Relaxed point defects in SrZrGe2O7 (P21/c)

Each is one defect in a periodic cell, named by the atoms that it adds and removes. Nearby atoms may have rearranged, and its site needn't be the most stable one. Unless it was free, the lattice is the bulk crystal's, which may come from another functional.

Ge in place of one O atom (Ge17O55Sr8Zr8, charge +4), loosely relaxed in r2SCAN:
88
Lattice="-4.1658 0 -9.7677 7.9928 -8.0478 0.0405 -7.9928 -8.0478 -0.0405" pbc="T T T"
Ge -1.896 -10.345 -9.375
Ge -4.978 -10.07 -9.417
Ge -1.699 -2.475 -9.361
Ge -4.853 -2.121 -9.405
O -3.507 -11.026 -9.055
O -3.375 -3.062 -9.068
O -9.603 -8.796 -8.926
O -1.632 -8.68 -8.879
O -6.404 -10.856 -8.818
O -6.236 -2.979 -8.748
O 3.25 -8.658 -8.454
O -4.744 -8.591 -8.464
O -3.23 -6.132 -8.46
O 0.985 -5.673 -8.474
O -7.003 -5.642 -8.452
O -3.213 -14.251 -8.407
O -1.09 -11.426 -8.251
O -0.942 -3.449 -8.128
Sr -7.27 -8.241 -7.924
Sr 0.78 -8.15 -7.904
Zr -11.047 -8.033 -7.457
Zr -3.039 -7.914 -7.461
Zr 0.583 -11.93 -7.393
Zr -7.127 -11.993 -7.301
Sr -2.803 -4.305 -6.857
Sr -3.072 -12.255 -6.796
O -9.285 -7.434 -6.562
O -1.32 -7.256 -6.529
O -5.465 -12.764 -6.261
O -6.837 -10.152 -6.298
O 0.958 -10.206 -6.245
O -3.167 -9.602 -6.176
O -3.21 -1.781 -6.225
O -3.99 -6.77 -5.968
O -0.573 -12.785 -5.799
O 4 -7.135 -5.831
O -6.864 -7.035 -5.711
O -0.511 -4.644 -5.715
O 1.13 -7.115 -5.535
Ge -8.552 -6.454 -5.33
Ge -0.493 -6.372 -5.266
Ge 2.648 -6.196 -5.252
Ge -5.543 -4.279 -5.073
Ge -5.308 -7.103 -4.925
Ge -6.803 -9.96 -4.58
Ge 1.061 -9.802 -4.549
Ge 4.221 -9.659 -4.547
Ge -3.484 -9.584 -4.466
O -5.305 -8.829 -4.26
O -3.987 -3.444 -4.219
O 2.587 -8.989 -4.144
O -3.487 -11.263 -3.975
O -8.213 -9.175 -3.957
O -0.44 -9.266 -3.898
O -5.322 -5.728 -3.775
O 1.392 -11.458 -3.741
O -1.011 -14.479 -3.602
O -0.957 -6.354 -3.575
O 2.914 -5.897 -3.554
O 1.466 -3.331 -3.56
O -2.995 -8.433 -3.263
O 5.085 -8.987 -3.2
Sr -1.153 -11.9 -2.974
Sr -1.026 -3.797 -3.013
Zr -4.891 -12.163 -2.543
Zr -1.143 -0.138 -2.381
Zr -1.118 -8.05 -2.334
Zr -4.913 -4.094 -2.242
Sr 3.119 -7.798 -1.91
O -3.123 -12.693 -1.669
Sr -4.887 -7.986 -1.592
O -3.131 -4.591 -1.589
O -0.973 -9.887 -1.381
O -7.414 -7.535 -1.384
O -0.941 -1.926 -1.355
O -5.038 -10.442 -1.315
O 2.746 -10.388 -1.299
O 0.603 -7.457 -1.34
O 2.149 -13.348 -1.009
O 2.219 -5.184 -1.027
O 5.462 -7.353 -0.922
O -2.504 -7.298 -0.866
O -0.694 -5.005 -0.772
O -0.718 -13.107 -0.732
Ge 0.686 -14.119 -0.357
Ge -2.401 -13.697 -0.44
Ge 0.783 -5.947 -0.419
Ge -2.326 -5.602 -0.363

Ge in place of one O atom (Ge17O55Sr8Zr8, charge +6), loosely relaxed in r2SCAN:
88
Lattice="-4.1658 0 -9.7677 7.9928 -8.0478 0.0405 -7.9928 -8.0478 -0.0405" pbc="T T T"
Ge -4.931 -10.148 -9.437
Ge -4.837 -2.004 -9.42
Ge -1.857 -10.352 -9.253
Ge -1.77 -2.479 -9.334
O -3.45 -11.1 -9.086
O -3.455 -3.05 -9.029
O -9.642 -8.797 -8.908
O -1.654 -8.646 -8.902
O -6.32 -10.979 -8.809
O -6.351 -2.697 -8.767
O -7.069 -5.557 -8.637
O -4.712 -8.655 -8.501
O 0.918 -5.68 -8.515
O -3.214 -14.203 -8.425
O 3.289 -8.563 -8.443
O -3.323 -6.113 -8.437
Sr -7.252 -8.287 -8.082
O -0.995 -3.453 -8.117
Sr 0.789 -8.081 -8.006
O -1.138 -11.305 -7.926
Zr 0.645 -11.939 -7.554
Zr -3.051 -7.905 -7.476
Zr -10.995 -7.951 -7.423
Zr 0.787 -3.971 -7.25
Sr -3.308 -12.288 -6.783
Sr -2.858 -4.296 -6.805
O -1.253 -7.403 -6.582
O -9.197 -7.206 -6.623
O -6.95 -10.158 -6.327
O -5.633 -12.86 -6.212
O -3.25 -9.578 -6.199
O -3.149 -1.728 -6.22
O 1.522 -10.665 -5.9
O -6.644 -7.256 -5.941
O -3.795 -6.655 -5.888
O 4.033 -7.042 -5.807
O -0.554 -4.777 -5.73
O 0.455 -12.951 -5.64
O 1.127 -7.33 -5.476
Ge -0.52 -6.504 -5.279
Ge -8.273 -6.9 -5.184
Ge 2.587 -6.277 -5.198
Ge -5.196 -7.051 -4.997
Ge -6.134 -4.16 -4.814
Ge -6.792 -9.792 -4.651
Ge 4.217 -9.761 -4.564
Ge -3.506 -9.614 -4.483
Ge 1.143 -9.626 -4.44
O -4.322 -3.526 -4.427
O -5.249 -8.77 -4.273
O -8.048 -8.62 -4.183
O -3.582 -11.314 -4.055
O -0.474 -9.236 -4.047
O 2.7 -8.922 -4.011
O -5.577 -5.687 -3.874
O -1.042 -14.386 -3.663
O -0.961 -6.43 -3.584
O 2.74 -5.896 -3.503
O 1.364 -3.105 -3.535
O 1.26 -11.266 -3.363
O 5.26 -9.326 -3.239
O -2.968 -8.56 -3.217
Sr -0.991 -3.86 -3.056
Sr -1.258 -11.882 -2.966
Zr -4.985 -12.126 -2.556
Zr -1.123 -8.103 -2.334
Zr 6.796 -8.134 -2.32
Zr -4.92 -4.063 -2.212
Sr 3.07 -7.765 -1.793
O -3.11 -4.7 -1.814
O -3.203 -12.638 -1.688
Sr -4.959 -8.027 -1.619
O -0.912 -9.932 -1.403
O -7.479 -7.497 -1.389
O -0.859 -1.866 -1.394
O -5.113 -10.45 -1.289
O 0.572 -7.446 -1.322
O 2.996 -10.457 -1.098
O 2.168 -13.375 -1.033
O 5.443 -7.279 -0.995
O 2.175 -5.148 -1.002
O -2.517 -7.368 -0.888
O -0.747 -13.068 -0.753
O -0.72 -4.984 -0.8
Ge -2.443 -13.611 -0.463
Ge -2.34 -5.652 -0.531
Ge 0.663 -14.079 -0.371
Ge 0.747 -5.93 -0.404

Ge in place of one O atom (Ge17O55Sr8Zr8, charge -2), loosely relaxed in r2SCAN:
88
Lattice="-4.1658 0 -9.7677 7.9928 -8.0478 0.0405 -7.9928 -8.0478 -0.0405" pbc="T T T"
Ge -4.857 -10.112 -9.354
Ge -1.789 -2.427 -9.411
Ge -4.944 -2.049 -9.37
Ge -1.723 -10.408 -9.279
O -3.46 -3.009 -9.1
O -3.392 -11.069 -9.017
O -9.701 -8.779 -8.894
O -1.648 -8.694 -8.809
O -6.299 -10.835 -8.682
O -6.285 -2.903 -8.661
O -3.191 -14.218 -8.5
O -4.683 -8.552 -8.537
O -3.129 -6.105 -8.527
O 0.888 -5.702 -8.468
O 3.223 -8.595 -8.416
O -7.026 -5.737 -8.431
Sr -7.323 -8.334 -8.223
O -0.992 -3.437 -8.241
O -0.951 -11.443 -8.095
Sr 0.769 -8.241 -7.832
Zr -3.042 -15.982 -7.388
Zr -3.05 -7.846 -7.387
Zr 0.744 -3.951 -7.225
Zr 0.862 -12.046 -7.14
Sr -2.898 -12.404 -6.761
Sr -2.972 -4.129 -6.829
O -9.392 -7.193 -6.556
O -1.188 -7.666 -6.465
O -5.497 -12.596 -6.252
O -3.318 -9.625 -6.251
O -7.382 -10.37 -6.153
O 0.965 -10.192 -6.181
O -3.206 -1.62 -6.179
O -5.419 -4.593 -6.141
O 3.919 -6.915 -5.95
O -3.361 -6.438 -5.897
O -0.714 -4.823 -5.881
O -0.502 -12.768 -5.698
O 1.105 -6.992 -5.561
Ge -6.408 -7.799 -5.51
Ge -8.352 -6.479 -5.272
Ge -0.626 -6.489 -5.299
Ge 2.576 -6.046 -5.265
Ge -4.962 -6.058 -5.158
Ge 1.17 -10.014 -4.463
Ge -6.968 -9.921 -4.468
Ge -3.468 -9.85 -4.531
Ge 4.305 -9.57 -4.457
O -3.155 -11.568 -4.171
O 2.606 -9.02 -4.141
O -3.549 -3.186 -3.914
O -5.112 -9.953 -3.833
O -0.26 -9.251 -3.813
O -0.626 -1.419 -3.8
O -1.072 -14.454 -3.572
O -1.017 -6.413 -3.589
O 2.878 -5.797 -3.566
O 1.378 -11.499 -3.52
O -4.532 -5.75 -3.46
O 1.093 -3.479 -3.514
O -2.871 -8.663 -3.38
O 4.942 -8.466 -3.272
Sr -1.068 -11.989 -2.951
Sr -1.254 -3.819 -2.964
Zr -4.989 -11.941 -2.738
Zr -4.915 -4.018 -2.457
Zr -1.124 -8.129 -2.374
Zr 6.762 -8.132 -2.372
Sr -4.954 -7.879 -2.126
Sr 3.036 -7.75 -1.907
O -3.249 -12.624 -1.648
O -7.448 -7.526 -1.425
O 0.573 -7.393 -1.382
O -3.222 -4.454 -1.383
O -5.068 -10.339 -1.323
O -0.978 -9.921 -1.307
O -1.109 -1.86 -1.293
O 2.011 -13.221 -1.153
O 2.876 -10.321 -1.21
O 2.102 -4.989 -1.14
O -2.615 -7.307 -0.955
O 5.36 -7.34 -0.88
O -0.821 -13.133 -0.704
O -0.784 -5.031 -0.729
Ge 0.764 -5.868 -0.472
Ge 0.67 -14.079 -0.439
Ge -2.535 -13.669 -0.445
Ge -2.442 -5.618 -0.36

Ge in place of one O atom (Ge17O55Sr8Zr8, charge -4), loosely relaxed in r2SCAN:
88
Lattice="-4.1658 0 -9.7677 7.9928 -8.0478 0.0405 -7.9928 -8.0478 -0.0405" pbc="T T T"
Ge -1.752 -2.372 -9.387
Ge -4.909 -2.009 -9.419
Ge -1.762 -10.362 -9.273
Ge -4.878 -10.069 -9.341
O -3.429 -2.978 -9.11
O -3.422 -11.045 -9
O -9.704 -8.711 -8.95
O -1.708 -8.641 -8.828
O -6.297 -2.792 -8.708
O -4.653 -8.479 -8.614
O -3.122 -14.199 -8.507
O -6.308 -10.673 -8.526
O -3.224 -6.064 -8.478
O -7.039 -5.662 -8.466
O 3.268 -8.568 -8.437
O 0.865 -5.606 -8.419
Sr -7.344 -8.202 -8.293
O -0.951 -11.366 -8.086
O -0.965 -3.277 -8.121
Sr 0.769 -8.226 -7.9
Zr -10.995 -7.937 -7.416
Zr -3.102 -7.799 -7.337
Zr 0.896 -11.966 -7.157
Zr 0.767 -3.819 -7.065
Sr -2.849 -12.418 -6.761
Sr -2.936 -4.035 -6.787
O -9.254 -7.293 -6.614
O -1.182 -7.684 -6.502
O -3.339 -9.618 -6.263
O -5.469 -12.594 -6.236
O 0.941 -10.133 -6.179
O -5.352 -4.449 -6.231
O -3.232 -1.553 -6.179
O 4.041 -6.793 -5.966
O -3.252 -6.326 -5.86
O -0.405 -12.849 -5.783
O -7.333 -10.458 -5.759
O -0.693 -4.832 -5.847
Ge -6.155 -7.892 -5.575
O 1.134 -7.006 -5.615
Ge -8.136 -6.567 -5.378
Ge -0.617 -6.517 -5.332
Ge 2.61 -6.068 -5.288
Ge -4.953 -5.982 -5.289
Ge -3.507 -9.957 -4.555
Ge 1.304 -9.938 -4.478
Ge -3.341 -1.486 -4.391
O -3.022 -11.638 -4.262
O 2.77 -9.03 -4.153
Ge -7.144 -9.925 -4.007
O -1.458 -1.672 -4.028
O -5.122 -10.208 -3.866
O -3.633 -3.19 -3.916
O -0.105 -9.159 -3.768
O -0.865 -14.577 -3.673
O 1.349 -11.468 -3.572
O -1.046 -6.477 -3.63
O 2.833 -5.839 -3.579
O -4.624 -5.712 -3.538
O -2.898 -8.757 -3.408
O 4.847 -8.177 -3.201
O 1.001 -3.627 -3.182
Sr -1.021 -12.106 -2.981
Sr -1.379 -3.975 -3.041
Zr -5.043 -12.042 -2.671
Zr -4.967 -4.002 -2.511
Zr -1.229 -0.203 -2.527
Zr -1.168 -8.183 -2.402
Sr -5.136 -7.941 -2.355
Sr 2.97 -7.743 -1.873
O -3.238 -12.714 -1.668
O -7.495 -7.556 -1.389
O 0.483 -7.403 -1.367
O -3.273 -4.461 -1.414
O -1.073 -1.914 -1.356
O -5.015 -10.391 -1.295
O -1.047 -9.97 -1.296
O 1.91 -13.206 -1.236
O 2.831 -10.315 -1.205
O -2.634 -7.286 -0.989
O 2.175 -5.173 -1.05
O 5.43 -7.388 -0.788
O -0.836 -13.128 -0.657
O -0.801 -5.007 -0.739
Ge 0.646 -14.108 -0.433
Ge 0.714 -5.899 -0.44
Ge 5.452 -5.657 -0.356
Ge -2.466 -5.605 -0.398

Ge in place of one O atom (Ge17O55Sr8Zr8, charge +3, atomic moments summing to 0.7 μB), loosely relaxed in r2SCAN:
88
Lattice="-4.1658 0 -9.7677 7.9928 -8.0478 0.0405 -7.9928 -8.0478 -0.0405" pbc="T T T"
Ge -4.853 -10.121 -9.36
Ge -1.761 -2.408 -9.374
Ge -1.696 -10.491 -9.314
Ge -4.92 -2.144 -9.277
O -3.383 -11.091 -9.065
O -3.414 -3.048 -9.037
O -1.604 -8.76 -8.878
O -9.63 -8.746 -8.923
O -6.257 -10.955 -8.743
O -6.4 -2.818 -8.705
O 3.288 -8.613 -8.468
O 0.987 -5.733 -8.488
O -3.301 -14.212 -8.419
O -4.705 -8.622 -8.43
O -3.086 -6.158 -8.448
O -7.025 -5.662 -8.437
O -0.975 -3.429 -8.211
O -0.971 -11.455 -8.053
Sr -7.189 -8.236 -7.926
Sr 0.745 -8.312 -7.81
Zr -10.957 -7.973 -7.533
Zr -3.01 -7.961 -7.396
Zr 0.773 -3.952 -7.297
Zr 0.815 -12.01 -7.147
Sr -2.964 -12.201 -6.777
Sr -2.95 -4.26 -6.798
O -9.243 -7.37 -6.571
O -1.204 -7.526 -6.469
O -5.482 -12.637 -6.25
O -7.113 -10.213 -6.26
O -3.201 -9.705 -6.203
O -5.429 -4.563 -6.199
O -3.239 -1.589 -6.223
O 1.035 -10.18 -6.15
O -3.803 -6.818 -5.914
O -0.594 -4.782 -5.812
O -0.55 -12.784 -5.652
O -6.72 -7.051 -5.702
O 4.183 -6.812 -5.738
O 1.191 -7.068 -5.495
Ge -8.397 -6.485 -5.281
Ge -0.529 -6.472 -5.267
Ge -5.266 -6.082 -5.302
Ge 2.592 -6.048 -5.284
Ge -6.812 -10.056 -4.554
Ge -3.665 -9.676 -4.518
Ge 4.312 -9.63 -4.497
Ge 1.206 -9.981 -4.428
O -5.348 -9.107 -4.189
Ge -2.972 -14.568 -4.068
O 2.685 -9.019 -4.06
O -3.554 -11.394 -4.022
O -3.441 -3.187 -3.879
O -8.208 -9.248 -3.825
O -0.233 -9.223 -3.799
O -0.973 -6.405 -3.577
O 3.201 -5.996 -3.572
O -5.091 -5.892 -3.575
O 1.367 -3.538 -3.613
O 1.386 -11.472 -3.49
O 5.13 -8.338 -3.485
O -2.897 -8.716 -3.275
Sr -1.153 -11.662 -2.967
Sr -1.128 -3.948 -2.983
Zr -4.946 -12.061 -2.49
Zr -4.919 -4.114 -2.501
Zr -1.146 -8.117 -2.342
Zr -1.005 -0.289 -2.187
Sr -4.861 -7.805 -1.958
O -3.164 -12.684 -1.659
Sr 2.943 -7.967 -1.674
O -3.151 -4.673 -1.623
O -7.428 -7.41 -1.432
O -5.137 -10.378 -1.338
O -0.963 -9.899 -1.298
O 0.549 -7.464 -1.292
O -0.997 -1.995 -1.265
O 2.949 -10.447 -1.232
O 2.101 -5.194 -1.152
O 2.225 -13.28 -0.973
O 5.487 -7.314 -1.044
O -2.539 -7.349 -0.87
O -0.728 -13.078 -0.825
O -0.753 -5.019 -0.658
Ge 0.746 -13.965 -0.381
Ge -2.39 -13.687 -0.447
Ge 0.726 -5.958 -0.374
Ge -2.426 -5.641 -0.363

Ge in place of one O atom (Ge17O55Sr8Zr8, charge +1, atomic moments summing to 0.6 μB), loosely relaxed in r2SCAN:
88
Lattice="-4.1658 0 -9.7677 7.9928 -8.0478 0.0405 -7.9928 -8.0478 -0.0405" pbc="T T T"
Ge -4.865 -10.112 -9.355
Ge -1.756 -2.395 -9.392
Ge -1.708 -10.483 -9.319
Ge -4.928 -2.081 -9.331
O -3.395 -11.082 -9.054
O -3.422 -3.019 -9.097
O -9.607 -8.736 -8.965
O -1.614 -8.758 -8.867
O -6.278 -10.914 -8.727
O -6.361 -2.824 -8.704
O -7.019 -5.667 -8.465
O -3.228 -14.198 -8.437
O -4.706 -8.609 -8.434
O 3.305 -8.599 -8.447
O -3.132 -6.172 -8.444
O 0.974 -5.715 -8.442
O -0.972 -3.413 -8.213
O -0.968 -11.461 -8.08
Sr -7.221 -8.224 -7.907
Sr 0.779 -8.297 -7.826
Zr -10.931 -7.952 -7.483
Zr -3.011 -7.969 -7.379
Zr 0.789 -3.954 -7.282
Zr 0.815 -12.036 -7.141
Sr -2.958 -4.23 -6.831
Sr -2.89 -12.291 -6.729
O -9.217 -7.348 -6.602
O -1.209 -7.506 -6.476
O -5.476 -12.659 -6.239
O -7.09 -10.215 -6.246
O 1.019 -10.181 -6.164
O -3.215 -9.72 -6.183
O -5.397 -4.555 -6.217
O -3.173 -1.659 -6.239
O -3.781 -6.815 -5.9
O -6.694 -7.045 -5.771
O 4.046 -6.994 -5.842
O -0.62 -4.755 -5.813
O -0.478 -12.803 -5.693
O 1.16 -7.056 -5.501
Ge -0.533 -6.445 -5.27
Ge -5.272 -6.089 -5.327
Ge 2.625 -6.105 -5.292
Ge -8.402 -6.542 -5.168
Ge -6.821 -10.087 -4.534
Ge -3.677 -9.669 -4.497
Ge 4.333 -9.578 -4.527
Ge 1.197 -9.988 -4.446
O -5.368 -9.113 -4.168
O 2.676 -9.034 -4.079
Ge -2.787 -14.38 -3.918
O -3.531 -11.358 -3.946
O -3.459 -3.143 -3.868
O -8.263 -9.384 -3.811
O -0.251 -9.246 -3.806
O -0.978 -6.39 -3.576
O 3.138 -5.981 -3.573
O -5.077 -5.879 -3.596
O 1.371 -3.567 -3.599
O 1.369 -11.473 -3.495
O 5.123 -8.301 -3.51
O -2.915 -8.655 -3.294
Sr -1.14 -3.872 -2.968
Sr -1.135 -11.741 -2.935
Zr -4.949 -12.114 -2.493
Zr -4.916 -4.094 -2.533
Zr -1.145 -8.119 -2.363
Zr -1.038 -0.158 -2.309
Sr -4.878 -7.804 -1.949
Sr 3.004 -7.944 -1.73
O -3.205 -12.708 -1.57
O -3.157 -4.658 -1.628
O -5.136 -10.395 -1.363
O -7.419 -7.401 -1.45
O -0.982 -9.906 -1.3
O 0.563 -7.492 -1.309
O -1.049 -1.89 -1.3
O 2.925 -10.432 -1.242
O 2.114 -5.221 -1.109
O 2.19 -13.241 -1.017
O -2.537 -7.344 -0.895
O -0.759 -13.107 -0.766
O 5.46 -7.44 -0.821
O -0.743 -5.041 -0.698
Ge 0.747 -13.975 -0.386
Ge -2.413 -13.762 -0.412
Ge 0.725 -5.99 -0.38
Ge -2.42 -5.637 -0.385

Ge in place of one O atom (Ge17O55Sr8Zr8, charge +5, atomic moments summing to 0.7 μB), loosely relaxed in r2SCAN:
88
Lattice="-4.1658 0 -9.7677 7.9928 -8.0478 0.0405 -7.9928 -8.0478 -0.0405" pbc="T T T"
Ge -4.951 -10.134 -9.423
Ge -4.855 -2.02 -9.438
Ge -1.87 -10.381 -9.323
Ge -1.781 -2.466 -9.322
O -3.475 -11.091 -9.076
O -3.463 -3.051 -9.036
O -9.648 -8.784 -8.905
O -1.635 -8.69 -8.908
O -6.36 -10.934 -8.796
O -6.362 -2.752 -8.821
O -7.02 -5.598 -8.58
O -4.719 -8.65 -8.474
O 0.932 -5.665 -8.486
O -3.211 -14.2 -8.421
O 3.279 -8.59 -8.44
O -3.288 -6.136 -8.428
O -1.024 -3.447 -8.099
O -1.134 -11.378 -8.044
Sr -7.268 -8.274 -8.041
Sr 0.803 -8.103 -7.972
Zr 0.638 -11.944 -7.538
Zr -3.021 -7.938 -7.473
Zr -11.009 -7.949 -7.408
Zr 0.769 -3.948 -7.24
Sr -3.253 -12.299 -6.781
Sr -2.92 -4.286 -6.783
O -1.233 -7.417 -6.58
O -9.21 -7.258 -6.593
O -7.006 -10.14 -6.3
O -5.612 -12.755 -6.197
O -3.185 -9.632 -6.201
O -3.166 -1.694 -6.2
O 1.376 -10.571 -6.019
O -6.646 -7.152 -5.933
O -3.75 -6.745 -5.861
O 4.036 -6.951 -5.836
O -0.589 -4.751 -5.727
O 0.172 -12.931 -5.578
O 1.139 -7.216 -5.525
Ge -0.518 -6.481 -5.29
Ge -8.294 -6.759 -5.197
Ge 2.59 -6.197 -5.213
Ge -5.182 -7.08 -4.99
Ge -6.073 -4.319 -5.017
Ge -6.82 -9.796 -4.619
Ge 4.237 -9.751 -4.524
Ge -3.492 -9.632 -4.49
Ge 1.151 -9.753 -4.448
O -5.237 -8.814 -4.313
O -4.129 -3.488 -4.305
O 2.67 -8.943 -4.057
O -8.001 -8.571 -4.142
O -3.57 -11.325 -4.036
O -0.423 -9.254 -3.992
O -5.54 -5.766 -3.818
O -1.088 -14.39 -3.632
O -0.964 -6.434 -3.592
O 1.327 -11.398 -3.525
O 2.753 -5.872 -3.506
O 1.348 -3.121 -3.516
O 5.229 -9.15 -3.223
O -2.961 -8.572 -3.224
Sr -1.221 -11.903 -2.98
Sr -1.024 -3.884 -3.045
Zr -4.973 -12.119 -2.538
Zr -1.11 -8.11 -2.339
Zr 6.812 -8.102 -2.319
Zr -4.91 -4.092 -2.289
Sr 3.097 -7.779 -1.845
O -3.193 -12.631 -1.67
O -3.112 -4.693 -1.748
Sr -4.953 -8.012 -1.624
O -0.921 -9.936 -1.391
O -7.458 -7.492 -1.365
O -0.859 -1.87 -1.414
O -5.115 -10.441 -1.277
O 0.589 -7.461 -1.321
O 2.896 -10.449 -1.205
O 2.162 -13.344 -1.032
O 5.445 -7.276 -0.958
O 2.183 -5.155 -0.999
O -2.514 -7.374 -0.885
O -0.707 -5.013 -0.79
O -0.746 -13.066 -0.742
Ge -2.333 -5.664 -0.49
Ge 0.678 -14.064 -0.366
Ge -2.44 -13.611 -0.442
Ge 0.765 -5.952 -0.394

Ge in place of one O atom (Ge17O55Sr8Zr8, charge -1, atomic moments summing to 0.5 μB), loosely relaxed in r2SCAN:
88
Lattice="-4.1658 0 -9.7677 7.9928 -8.0478 0.0405 -7.9928 -8.0478 -0.0405" pbc="T T T"
Ge -1.765 -2.398 -9.416
Ge -4.93 -2.051 -9.378
Ge -1.729 -10.399 -9.32
Ge -4.875 -10.052 -9.338
O -3.436 -2.992 -9.113
O -3.406 -11.011 -9.014
O -9.658 -8.744 -8.922
O -1.633 -8.687 -8.839
O -6.303 -10.828 -8.696
O -6.289 -2.885 -8.678
O -3.196 -14.206 -8.492
O -4.726 -8.521 -8.45
O -3.115 -6.112 -8.533
O 0.906 -5.701 -8.48
O 3.247 -8.595 -8.426
O -7.018 -5.743 -8.398
O -0.967 -3.393 -8.231
O -0.958 -11.432 -8.135
Sr -7.335 -8.33 -8.02
Sr 0.783 -8.245 -7.84
Zr -3.042 -15.976 -7.399
Zr -2.996 -7.845 -7.403
Zr 0.774 -3.974 -7.266
Zr 0.831 -12.007 -7.171
Sr -2.938 -4.115 -6.862
Sr -2.941 -12.326 -6.79
O -9.305 -7.264 -6.597
O -1.159 -7.631 -6.47
O -5.491 -12.6 -6.249
O -7.235 -10.301 -6.21
O 0.933 -10.178 -6.187
O -3.345 -9.588 -6.225
O -5.4 -4.515 -6.208
O -3.193 -1.618 -6.191
O 3.984 -6.886 -5.946
O -3.362 -6.424 -5.932
O -0.671 -4.796 -5.896
O -0.575 -12.735 -5.729
O 1.142 -6.988 -5.56
Ge -0.58 -6.463 -5.301
Ge -8.461 -6.415 -5.259
Ge -4.961 -5.987 -5.271
Ge 2.616 -6.048 -5.259
Ge -6.491 -7.689 -5.131
Ge -6.947 -10.125 -4.478
Ge 1.151 -10.014 -4.467
Ge -3.528 -9.829 -4.512
Ge 4.294 -9.619 -4.473
O 2.608 -9.038 -4.161
O -3.214 -11.541 -4.147
O -3.553 -3.241 -3.945
O -5.206 -9.946 -3.844
O -0.286 -9.264 -3.814
O -0.491 -1.436 -3.784
O -1.185 -14.433 -3.573
O -1.026 -6.409 -3.606
O 2.942 -5.84 -3.561
O 1.091 -3.66 -3.562
O 1.36 -11.508 -3.538
O -4.648 -5.777 -3.526
O -2.93 -8.674 -3.34
O 4.982 -8.562 -3.275
Sr -1.098 -11.934 -2.932
Sr -1.28 -3.848 -2.929
Zr -4.979 -11.999 -2.708
Zr -4.933 -4.049 -2.479
Zr -1.144 -8.121 -2.381
Zr 6.773 -8.148 -2.376
Sr -4.931 -7.862 -2.019
Sr 3.048 -7.782 -1.923
O -3.248 -12.623 -1.635
O -7.462 -7.511 -1.429
O 0.565 -7.416 -1.385
O -3.241 -4.535 -1.407
O -5.093 -10.359 -1.346
O -0.973 -9.889 -1.293
O -1.113 -1.867 -1.299
O 2.871 -10.335 -1.249
O 2.019 -13.23 -1.141
O 2.113 -5.037 -1.143
O 5.383 -7.35 -0.894
O -2.599 -7.333 -0.922
O -0.816 -13.118 -0.707
O -0.787 -5.043 -0.709
Ge -2.516 -13.683 -0.46
Ge 0.759 -5.896 -0.476
Ge 0.666 -14.07 -0.433
Ge -2.44 -5.648 -0.334

Ge in place of one O atom (Ge17O55Sr8Zr8, charge -3, atomic moments summing to 0.6 μB), loosely relaxed in r2SCAN:
88
Lattice="-4.1658 0 -9.7677 7.9928 -8.0478 0.0405 -7.9928 -8.0478 -0.0405" pbc="T T T"
Ge -1.767 -2.394 -9.396
Ge -4.912 -2.032 -9.418
Ge -1.746 -10.374 -9.291
Ge -4.877 -10.049 -9.318
O -3.437 -3.002 -9.111
O -3.416 -11.018 -8.994
O -9.723 -8.719 -8.98
O -1.668 -8.653 -8.842
O -6.295 -2.829 -8.715
O -4.674 -8.47 -8.55
O -3.167 -14.205 -8.508
O -6.315 -10.688 -8.548
O -3.16 -6.067 -8.487
O 3.258 -8.593 -8.433
O -7.031 -5.703 -8.437
O 0.859 -5.621 -8.448
Sr -7.383 -8.241 -8.269
O -0.947 -11.386 -8.106
O -0.979 -3.301 -8.138
Sr 0.78 -8.231 -7.893
Zr -11.019 -7.94 -7.427
Zr -3.046 -7.82 -7.365
Zr 0.878 -11.977 -7.162
Zr 0.757 -3.855 -7.112
Sr -2.877 -12.404 -6.779
Sr -2.953 -4.074 -6.789
O -9.274 -7.286 -6.649
O -1.163 -7.693 -6.479
O -5.476 -12.601 -6.261
O -3.333 -9.604 -6.26
O 0.961 -10.154 -6.18
O -5.392 -4.531 -6.206
O -3.187 -1.572 -6.177
O 4.051 -6.802 -5.952
O -3.329 -6.392 -5.882
O -0.697 -4.855 -5.863
O -0.465 -12.82 -5.787
O -7.366 -10.461 -5.835
Ge -6.298 -7.888 -5.57
O 1.16 -7.023 -5.611
Ge -8.25 -6.525 -5.364
Ge -0.578 -6.527 -5.318
Ge 2.621 -6.06 -5.294
Ge -4.982 -6.024 -5.225
Ge -3.499 -9.928 -4.551
Ge 1.318 -9.966 -4.475
Ge -3.324 -1.506 -4.399
O -3.075 -11.625 -4.235
O 2.788 -9.069 -4.156
Ge -7.167 -9.912 -4.112
O -1.352 -1.643 -3.99
O -5.13 -10.117 -3.88
O -3.575 -3.216 -3.917
O -0.089 -9.183 -3.754
O -0.949 -14.527 -3.658
O 1.372 -11.502 -3.577
O -1.017 -6.468 -3.62
O 2.811 -5.804 -3.584
O -4.622 -5.759 -3.493
O -2.873 -8.745 -3.399
O 4.857 -8.209 -3.212
O 0.988 -3.525 -3.216
Sr -1.028 -12.05 -2.975
Sr -1.35 -3.972 -2.995
Zr -5.022 -11.992 -2.708
Zr 6.757 -8.197 -2.451
Zr -4.948 -4.005 -2.495
Zr -1.136 -8.178 -2.394
Sr -5.045 -7.951 -2.214
Sr 2.962 -7.743 -1.91
O -3.251 -12.689 -1.678
O -7.477 -7.515 -1.421
O -3.264 -4.477 -1.393
O -1.041 -1.89 -1.357
O -5.003 -10.383 -1.296
O -1.03 -9.941 -1.275
O 0.499 -7.395 -1.343
O 1.942 -13.168 -1.186
O 2.844 -10.314 -1.224
O 2.152 -5.108 -1.094
O -2.651 -7.305 -0.971
O 5.44 -7.369 -0.824
O -0.836 -13.108 -0.677
O -0.804 -5.022 -0.713
Ge 0.65 -14.077 -0.442
Ge -2.537 -13.685 -0.423
Ge 0.735 -5.876 -0.439
Ge -2.464 -5.624 -0.372
